Relaxed surfaces of Ni2Pd6H (Fm-3m)

Miller indices refer to the conventional cell with roughly a = 7.7 Å. A slab's termination, or an adsorbate's site, needn't be the most stable one. Unless it was free, the lattice is the bulk crystal's, which may come from another functional.

A (111) slab (8 H, 16 Ni and 48 Pd atoms, net moment 31.2 μB), relaxed in r2SCAN:
72
Lattice="5.479 0 0 0 9.4899 0 0 0 32.1573" pbc="T T F"
H 0 6.297 7.364
Pd 1.375 5.526 8.238
Pd 4.104 5.526 8.238
Pd 0 7.897 8.227
Pd 1.392 0.784 8.273
Pd 4.087 0.784 8.273
Pd 2.74 3.126 8.293
Ni 0 3.151 8.385
Ni 2.74 7.912 8.371
Ni 2.74 1.574 10.411
Ni 0 6.322 10.403
Pd 0 1.551 10.494
Pd 1.389 3.961 10.499
Pd 4.09 3.961 10.499
Pd 2.74 6.301 10.485
Pd 1.352 8.701 10.489
Pd 4.127 8.701 10.489
H 0 3.159 11.587
H 2.74 7.895 11.605
Pd 2.74 0.009 12.732
Pd 1.381 2.345 12.728
Pd 4.098 2.345 12.728
Ni 2.74 4.738 12.737
Pd 0 4.752 12.733
Pd 1.347 7.113 12.724
Pd 4.132 7.113 12.724
Ni 0 9.48 12.742
Pd 1.385 0.785 14.95
Pd 4.094 0.785 14.95
Pd 1.361 5.537 14.939
Pd 4.118 5.537 14.939
Pd 2.74 3.136 14.964
Ni 0 3.153 14.958
Pd 0 7.888 14.963
Ni 2.74 7.898 14.961
H 0 0.006 16.079
H 2.74 4.739 16.079
Pd 0 1.609 17.194
Ni 2.74 1.592 17.199
Pd 1.355 3.96 17.208
Pd 4.124 3.96 17.208
Ni 0 6.337 17.197
Pd 2.74 6.347 17.194
Pd 1.379 8.698 17.219
Pd 4.1 8.698 17.219
Ni 0 0.007 19.42
Pd 1.359 2.4 19.429
Pd 4.12 2.4 19.429
Pd 0 4.736 19.425
Ni 2.74 4.755 19.416
Pd 1.393 7.122 19.433
Pd 4.086 7.122 19.433
Pd 2.74 9.483 19.425
H 2.74 1.586 20.571
H 0 6.34 20.552
Pd 1.351 0.784 21.658
Pd 4.128 0.784 21.658
Ni 0 3.171 21.747
Pd 2.74 3.194 21.663
Pd 1.387 5.534 21.669
Pd 4.092 5.534 21.669
Pd 0 7.934 21.672
Ni 2.74 7.913 21.754
Ni 2.74 1.594 23.772
Ni 0 6.323 23.786
Pd 0 1.619 23.864
Pd 1.348 3.961 23.884
Pd 4.131 3.961 23.884
Pd 2.74 6.337 23.93
Pd 1.364 8.709 23.92
Pd 4.115 8.709 23.92
H 2.74 7.938 24.793

A (111) slab (4 H, 8 Ni and 24 Pd atoms, net moment 15.1 μB), relaxed in r2SCAN with the first 18 atoms held:
36
Lattice="5.479 0 0 -2.7395 4.745 0 0 0 31.0319" pbc="T T F"
H 0 3.163 11.609
Ni 0 0 12.735
Pd 2.74 0.014 12.735
Pd 1.381 2.366 12.735
Pd 4.098 2.366 12.735
Pd 1.381 0.798 14.953
Pd 4.098 0.798 14.953
Pd 2.74 3.15 14.953
Ni 0 3.163 14.953
H 0 0 16.079
Pd 0 1.595 17.205
Ni 2.74 1.582 17.204
Pd -1.358 3.947 17.205
Pd 1.358 3.947 17.205
Ni 0 0 19.423
Pd -1.358 2.379 19.422
Pd 1.358 2.379 19.422
Pd 0 4.731 19.422
H 2.74 1.582 7.347
Pd 1.368 0.79 8.219
Pd 4.111 0.79 8.219
Pd 2.74 3.166 8.219
Ni 0 3.163 8.422
Ni 2.74 1.582 10.444
Pd 0 1.556 10.483
Pd -1.392 3.967 10.483
Pd 1.392 3.967 10.483
H 2.74 1.582 20.554
Pd 1.348 0.778 21.657
Pd 4.131 0.778 21.657
Pd 2.74 3.188 21.657
Ni 0 3.163 21.769
Ni 2.74 1.582 23.767
Pd 0 1.601 23.885
Pd -1.353 3.945 23.885
Pd 1.353 3.945 23.885

A (311) slab (6 H, 12 Ni and 36 Pd atoms, net moment 22.4 μB), relaxed in r2SCAN with the first 18 atoms held:
54
Lattice="5.479 0 0 2.7395 9.0775 0 0 0 27.728" pbc="T T F"
H 2.74 0.827 11.812
Pd 1.358 2.075 12.402
Pd 4.121 2.075 12.402
Pd 2.74 6.61 12.382
Ni 5.479 6.612 12.395
Pd 4.121 4.531 13.559
Pd 6.837 4.531 13.559
Ni 2.74 9.072 13.566
Pd 5.479 9.073 13.579
H 2.74 5.779 14.149
Ni 2.74 2.486 14.731
Pd 5.479 2.484 14.718
Pd 4.121 7.027 14.738
Pd 6.837 7.027 14.738
Pd 1.381 0.406 15.896
Pd 4.098 0.406 15.896
Pd 2.74 4.948 15.916
Ni 5.479 4.946 15.902
H 5.462 0.103 7.306
H 5.503 4.218 7.767
Pd 5.471 6.026 7.787
Pd 1.358 1.129 7.91
Pd 4.084 1.123 7.899
Ni 2.789 5.679 8.019
Pd 2.712 8.054 8.726
Pd 1.398 3.73 8.802
Pd 4.115 3.708 8.79
Ni 5.462 8.298 8.984
Ni 5.477 1.642 10.033
Pd 2.737 1.769 10.096
Pd 4.109 6.177 10.098
Pd 6.803 6.192 10.145
Ni 2.741 4.149 11.198
Pd 5.473 4.104 11.204
Pd 4.087 8.672 11.19
Pd 6.87 8.679 11.194
H 5.457 1.706 16.492
Pd 1.399 2.876 17.089
Pd 4.096 2.885 17.109
Ni 2.735 7.405 17.08
Pd 5.476 7.47 17.101
Pd 6.825 5.394 18.149
Pd 5.483 0.694 18.192
Ni 2.742 0.832 18.246
Pd 4.133 5.394 18.156
Ni 5.488 3.244 19.316
Pd 2.738 3.479 19.503
Pd 4.096 7.833 19.536
Pd 6.86 7.834 19.531
Ni 2.736 5.846 20.283
Pd 1.385 1.366 20.357
Pd 4.102 1.37 20.354
Pd 5.486 5.52 20.494
H 5.48 7.321 20.557

A (100) slab (6 H, 12 Ni and 36 Pd atoms, net moment 22.5 μB), relaxed in r2SCAN with the first 18 atoms held:
54
Lattice="5.479 0 0 0 10.9511 0 0 0 23.9791" pbc="T T F"
Pd 0 0.003 11.045
Ni 0 2.746 11.024
Pd 2.74 2.739 11.013
Pd 0 5.478 11.045
Ni 2.74 5.471 11.034
Ni 0 8.222 11.024
Pd 2.74 8.214 11.013
Ni 2.74 10.946 11.034
Pd 1.358 1.361 12.965
Pd 4.121 1.361 12.965
H 2.74 2.741 12.966
Pd 1.358 4.121 12.966
Pd 4.121 4.121 12.966
Pd 1.358 6.837 12.965
Pd 4.121 6.837 12.965
H 2.74 8.217 12.966
Pd 1.358 9.597 12.966
Pd 4.121 9.597 12.966
Pd 0 0.02 7.069
Pd 2.74 2.782 7.124
Pd 0 5.496 7.069
Pd 2.74 8.258 7.124
Ni 0 2.72 7.366
Ni 2.74 5.46 7.358
Ni 0 8.196 7.366
Ni 2.74 10.936 7.358
H 0 0 8.864
H 0 5.475 8.864
Pd 1.372 1.401 9.08
Pd 4.107 1.401 9.08
Pd 1.387 4.12 9.091
Pd 4.092 4.12 9.091
Pd 1.372 6.877 9.08
Pd 4.107 6.877 9.08
Pd 1.387 9.595 9.091
Pd 4.092 9.595 9.091
Pd 0 0.014 14.87
Ni 0 2.726 14.935
Pd 2.74 2.766 14.921
Pd 0 5.49 14.87
Ni 2.74 5.472 14.934
Ni 0 8.202 14.935
Pd 2.74 8.242 14.921
Ni 2.74 10.948 14.934
Pd 1.354 1.416 16.776
Pd 4.125 1.416 16.776
Pd 1.371 4.168 16.782
Pd 4.108 4.168 16.782
Pd 1.354 6.891 16.776
Pd 4.125 6.891 16.776
Pd 1.371 9.643 16.782
Pd 4.108 9.643 16.782
H 0 0.031 17.216
H 0 5.506 17.216

A (331) slab (6 H, 12 Ni and 36 Pd atoms, net moment 24 μB), relaxed in r2SCAN with the first 19 atoms held:
54
Lattice="5.479 0 0 2.7395 11.9348 0 0 0 25.8081" pbc="T T F"
H 0 0 11.127
Pd 1.358 4.081 11.561
Pd 4.121 4.081 11.561
Pd 2.74 10.034 11.576
Ni 5.479 10.044 11.566
Pd 1.381 0.315 12.471
Pd 4.098 0.315 12.471
Pd 2.74 6.296 12.455
Ni 5.479 6.286 12.465
H 2.74 4.395 12.904
Ni 5.479 2.504 13.343
Pd 4.098 8.476 13.337
Pd 6.861 8.476 13.337
Pd 2.74 2.495 13.353
Pd 1.358 4.71 14.248
Pd 4.121 4.71 14.248
Ni 2.74 10.682 14.242
Pd 5.479 10.691 14.232
H 5.479 8.791 14.681
Pd 4.071 11.061 7.264
Pd 6.887 11.061 7.264
Pd 2.74 1.316 8.058
Ni 5.479 1.223 8.17
Pd 1.376 3.426 8.928
Pd 4.103 3.426 8.928
Pd 5.479 9.398 8.933
Ni 2.74 9.544 8.958
H 5.479 7.531 9.351
Pd 5.479 5.67 9.786
Pd 4.142 11.636 9.831
Pd 6.816 11.636 9.831
Ni 2.74 5.594 9.959
Ni 2.74 1.938 10.632
Pd 4.076 7.837 10.589
Pd 6.882 7.837 10.589
Pd 5.479 1.919 10.746
Pd 5.479 6.865 15.067
Pd 1.404 0.955 15.211
Pd 4.075 0.955 15.211
Ni 2.74 6.856 15.18
Ni 2.74 3.198 15.853
Pd 5.479 3.118 16.013
Pd 4.076 9.085 15.98
Pd 6.882 9.085 15.98
H 5.479 1.26 16.45
Ni 5.479 11.184 16.844
Pd 1.361 5.34 16.91
Pd 4.118 5.34 16.91
Pd 2.74 11.331 16.863
Ni 5.479 7.587 17.655
Pd 2.74 7.486 17.813
H 2.74 5.707 18.033
Pd 4.147 9.689 18.542
Pd 6.811 9.689 18.542
